Relaxed crystal structures

CoSc7Br12 (R-3), relaxed in r2SCAN+rVV10:
{"group": "R-3", "cell": {"a": 13.769, "c": 9.577}, "sites": [["Co", "3a", 0, 0, 0], ["Sc", "3b", 0, 0, 0.5], ["Sc", "18f", 0.0443, 0.1607, 0.8596], ["Br", "18f", 0.0199, 0.5874, 0.6588], ["Br", "18f", 0.0499, 0.1759, 0.3383]]}

ScIBr2 (C2/m), relaxed in r2SCAN+rVV10:
{"group": "C2/m", "cell": {"a": 6.702, "b": 12.188, "c": 6.749, "beta": 105.74}, "sites": [["Sc", "4g", 0, 0.1702, 0], ["I", "4i", 0.229, 0, 0.2602], ["Br", "8j", 0.2411, 0.3195, 0.2341]]}
